Relaxed structures: C2/c SrSiO3(10-1) on Fm-3m K2PtCl6(100)

1 cell of SrSiO3(10-1) on 2 of K2PtCl6(100), with [010] along [011]; the film is strained by +4.4% and −4.0% in the plane and +0.6% along its normal. The learned potential PET-MAD placed the film on the substrate, for up to three pairs of terminations. DFT then relaxed up to 6 Å on each side of the interface, with the rest of the substrate held and the rest of the film rigid, and the same atoms of each slab alone.

The interface (48 Cl, 16 K, 72 O, 8 Pt, 24 Si and 24 Sr atoms), relaxed in r2SCAN+rVV10:
192
Lattice="6.8319 0 0 0 13.6638 0 0 0 53.76" pbc="T T F"
Cl 3.388 3.41 7.355
Cl 3.388 10.242 7.355
K 3.358 6.827 7.816
K 3.358 13.659 7.816
Cl 5.075 1.769 9.719
Pt 3.417 3.411 9.708
Cl 5.064 5.064 9.721
Cl 5.075 8.601 9.719
Pt 3.417 10.243 9.708
Cl 5.064 11.896 9.721
Cl 1.765 1.763 9.768
Cl 1.751 5.043 9.759
Cl 1.765 8.595 9.768
Cl 1.751 11.875 9.759
Cl 3.441 3.414 12.033
Cl 3.441 10.245 12.033
K 0.003 3.412 12.139
K 0.003 10.244 12.139
K 3.419 6.827 12.217
K 3.419 13.659 12.217
Cl 6.825 6.83 12.264
Cl 6.825 13.662 12.264
Pt 0 0 14.596
Cl 1.645 1.645 14.596
Cl 5.187 1.645 14.596
Cl 1.645 5.187 14.596
Cl 5.187 5.187 14.596
Pt 0 6.832 14.596
Cl 1.645 8.477 14.596
Cl 5.187 8.477 14.596
Cl 1.645 12.018 14.596
Cl 5.187 12.018 14.596
Cl 0 0 16.923
Cl 0 6.832 16.923
K 3.416 0 17.012
K 0 3.416 17.012
K 3.416 6.832 17.012
K 0 10.248 17.012
Cl 3.416 3.416 17.1
Cl 3.416 10.248 17.1
Cl 1.771 1.771 19.427
Cl 5.061 1.771 19.427
Pt 3.416 3.416 19.427
Cl 1.771 5.061 19.427
Cl 5.061 5.061 19.427
Cl 1.771 8.602 19.427
Cl 5.061 8.602 19.427
Pt 3.416 10.248 19.427
Cl 1.771 11.893 19.427
Cl 5.061 11.893 19.427
K 0.029 3.438 21.803
Cl 3.409 3.408 21.752
Cl 3.402 10.243 21.752
K 6.81 10.283 21.798
K 3.302 0.003 21.91
K 3.547 6.843 21.858
Cl 6.502 0.007 22.004
Cl 0.408 6.833 22.055
Cl 5.213 5.189 23.993
Cl 5.273 8.493 24.013
Cl 1.513 1.66 24.091
Cl 1.58 12.016 24.059
Pt 0.022 6.799 24.327
Pt 6.754 13.627 24.294
Cl 5.129 11.976 24.422
Cl 4.981 1.485 24.512
Cl 1.63 5.147 24.567
Cl 1.779 8.323 24.658
K 6.664 3.293 26.195
K 6.773 10.132 26.199
Cl 6.276 6.801 26.624
Cl 0.341 13.623 26.624
O 2.398 3.3 27.173
O 4.185 10.142 27.154
Sr 3.178 8.01 27.85
Sr 3.388 1.171 27.867
Si 1.995 4.185 28.418
Si 4.581 11.017 28.407
O 0.325 4.151 28.61
O 6.25 10.984 28.609
O 5.387 2.126 28.683
O 2.362 5.735 28.68
O 1.188 8.96 28.692
O 4.214 12.568 28.675
Si 6.128 3.244 29.55
Sr 6.819 6.638 29.628
Si 0.443 10.078 29.554
Sr 6.586 13.467 29.631
O 2.546 3.361 29.772
O 4.022 10.189 29.755
O 2.23 0.745 30.191
O 4.342 7.578 30.189
O 5.433 4.363 30.459
O 1.135 11.199 30.462
O 0.242 2.344 30.593
O 6.324 9.182 30.595
Si 1.896 2.215 30.772
Si 4.67 9.051 30.766
Sr 3.4 5.401 31.118
Sr 3.173 12.224 31.12
O 0.915 6.167 31.765
O 5.652 12.997 31.766
O 2.198 2.726 32.249
O 4.358 9.57 32.239
Sr 6.654 3.754 32.795
Sr 6.745 10.588 32.796
Si 5.331 0.049 33.161
Si 1.237 6.88 33.162
O 2.89 6.768 33.339
O 3.678 13.602 33.34
O 5.701 1.556 33.541
O 4.582 4.799 33.464
O 0.866 8.386 33.545
O 1.984 11.636 33.461
Sr 3.284 2.49 34.368
O 0.626 5.902 34.368
Si 3.874 5.903 34.368
Sr 3.285 9.32 34.369
Si 2.694 12.735 34.368
O 5.942 12.737 34.369
O 0.872 3.417 35.191
O 5.701 10.252 35.191
O 1.984 0.172 35.273
O 4.583 7.006 35.272
O 2.89 5.038 35.398
O 3.677 11.867 35.395
Si 1.237 4.924 35.575
Si 5.331 11.758 35.574
Sr 6.752 1.201 35.94
Sr 6.649 8.036 35.937
O 4.314 2.097 36.55
O 2.253 8.927 36.55
O 0.899 5.637 36.965
O 5.667 12.473 36.964
Sr 3.335 6.539 37.576
Sr 3.233 13.368 37.576
Si 4.653 2.811 37.94
Si 1.915 9.644 37.939
O 6.306 2.7 38.117
O 0.262 9.533 38.118
O 1.166 0.731 38.242
O 5.4 7.568 38.239
O 4.282 4.317 38.323
O 2.285 11.152 38.319
Si 0.459 1.834 39.146
O 4.042 1.833 39.146
Sr 6.701 5.252 39.147
O 2.526 8.668 39.147
Si 6.11 8.667 39.146
Sr 6.7 12.085 39.146
O 1.167 2.937 40.05
O 2.285 6.184 39.969
O 4.288 13.012 39.969
O 5.4 9.768 40.051
O 6.306 0.97 40.176
O 0.262 7.799 40.173
Si 4.653 0.856 40.353
Si 1.915 7.69 40.352
Sr 3.233 3.967 40.716
Sr 3.336 10.797 40.718
O 5.703 4.883 41.294
O 0.867 11.722 41.291
O 4.321 1.575 41.739
O 2.244 8.41 41.739
Sr 6.804 2.394 42.406
Sr 6.592 9.223 42.407
Si 5.342 5.473 42.73
Si 1.228 12.307 42.729
O 3.702 5.304 42.86
O 2.868 12.135 42.859
O 0.923 0.144 43.244
O 2.005 3.384 43.156
O 5.648 6.975 43.24
O 4.558 10.211 43.163
O 5.984 4.415 43.831
O 0.584 11.245 43.826
Sr 3.382 1.149 43.86
Sr 3.184 7.981 43.859
Si 2.771 4.512 44.006
Si 3.796 11.345 44.011
O 2.108 5.761 44.749
O 4.459 12.597 44.748
O 5.739 1.984 44.861
O 0.834 8.815 44.856
O 3.754 3.615 44.986
O 2.809 10.456 44.993
Si 5.412 3.543 45.188
Si 1.152 10.375 45.186
Sr 0.025 6.41 45.458
Sr 6.545 13.244 45.459
O 5.965 4.368 46.402
O 0.586 11.196 46.397

The strained slab of C2/c SrSiO3(10-1) alone (72 O, 24 Si and 24 Sr atoms), relaxed in r2SCAN+rVV10:
120
Lattice="6.8319 0 0 0 13.6638 0 0 0 33.6" pbc="T T F"
O 2.549 3.347 7.164
O 3.998 10.18 7.165
Sr 3.42 1.29 8.089
Sr 3.131 8.121 8.09
Si 1.988 4.171 8.377
Si 4.562 11.002 8.378
O 0.33 4.082 8.569
O 6.22 10.911 8.568
O 2.303 5.73 8.715
O 4.249 12.562 8.716
O 5.49 1.956 8.821
O 1.06 8.786 8.823
Si 6.171 3.202 9.554
Si 0.379 10.034 9.554
O 2.555 3.303 9.736
Sr 6.791 6.567 9.691
O 3.996 10.135 9.738
Sr 6.59 13.398 9.691
O 2.227 0.737 10.314
O 4.325 7.569 10.314
O 5.418 4.339 10.406
O 1.131 11.173 10.404
O 0.275 2.404 10.693
O 6.276 9.238 10.695
Si 1.915 2.238 10.829
Si 4.636 9.07 10.83
Sr 3.377 5.323 11.153
Sr 3.172 12.157 11.153
O 0.896 6.139 11.815
O 5.654 12.97 11.816
O 2.271 2.827 12.268
O 4.279 9.657 12.27
Sr 6.645 3.748 12.835
Sr 6.736 10.581 12.836
Si 5.322 0.029 13.204
Si 1.228 6.86 13.204
O 2.881 6.748 13.382
O 3.669 13.582 13.382
O 4.572 4.779 13.507
O 1.974 11.616 13.504
O 5.691 1.536 13.583
O 0.856 8.366 13.588
Sr 3.275 2.47 14.411
O 0.617 5.882 14.411
Si 3.865 5.883 14.411
Sr 3.276 9.3 14.412
Si 2.685 12.715 14.411
O 5.933 12.717 14.411
O 0.863 3.397 15.234
O 5.691 10.232 15.234
O 1.975 0.152 15.316
O 4.574 6.986 15.315
O 2.881 5.018 15.441
O 3.668 11.847 15.437
Si 1.228 4.904 15.618
Si 5.322 11.739 15.617
Sr 6.743 1.181 15.982
Sr 6.639 8.016 15.98
O 4.305 2.077 16.593
O 2.244 8.907 16.593
O 0.89 5.617 17.008
O 5.657 12.454 17.007
Sr 3.325 6.519 17.619
Sr 3.224 13.348 17.619
Si 4.644 2.791 17.983
Si 1.906 9.624 17.982
O 6.297 2.68 18.16
O 0.253 9.513 18.16
O 1.157 0.711 18.285
O 5.391 7.548 18.282
O 4.272 4.297 18.366
O 2.276 11.132 18.362
Si 0.449 1.815 19.189
O 4.032 1.813 19.189
Sr 6.691 5.232 19.19
O 2.517 8.649 19.19
Si 6.101 8.647 19.189
Sr 6.691 12.065 19.189
O 2.276 6.164 20.012
O 4.279 12.992 20.012
O 1.158 2.917 20.093
O 5.391 9.748 20.094
O 6.297 0.95 20.219
O 0.252 7.779 20.216
Si 4.644 0.836 20.396
Si 1.906 7.67 20.395
Sr 3.223 3.947 20.758
Sr 3.327 10.777 20.761
O 5.694 4.863 21.337
O 0.858 11.703 21.334
O 4.312 1.555 21.782
O 2.235 8.39 21.782
Sr 6.795 2.374 22.449
Sr 6.583 9.203 22.449
Si 5.332 5.454 22.773
Si 1.219 12.287 22.771
O 3.693 5.284 22.903
O 2.859 12.115 22.902
O 1.996 3.364 23.198
O 4.549 10.191 23.206
O 0.914 0.124 23.287
O 5.639 6.955 23.283
Sr 3.372 1.129 23.903
O 5.974 4.395 23.874
Sr 3.175 7.962 23.902
O 0.575 11.225 23.869
Si 2.761 4.492 24.049
Si 3.787 11.325 24.053
O 2.099 5.741 24.792
O 4.45 12.577 24.791
O 5.73 1.964 24.904
O 0.825 8.795 24.898
O 3.745 3.595 25.028
O 2.8 10.436 25.036
Si 5.403 3.523 25.231
Si 1.143 10.355 25.229
Sr 0.015 6.39 25.501
Sr 6.536 13.224 25.502
O 5.956 4.348 26.445
O 0.577 11.176 26.44
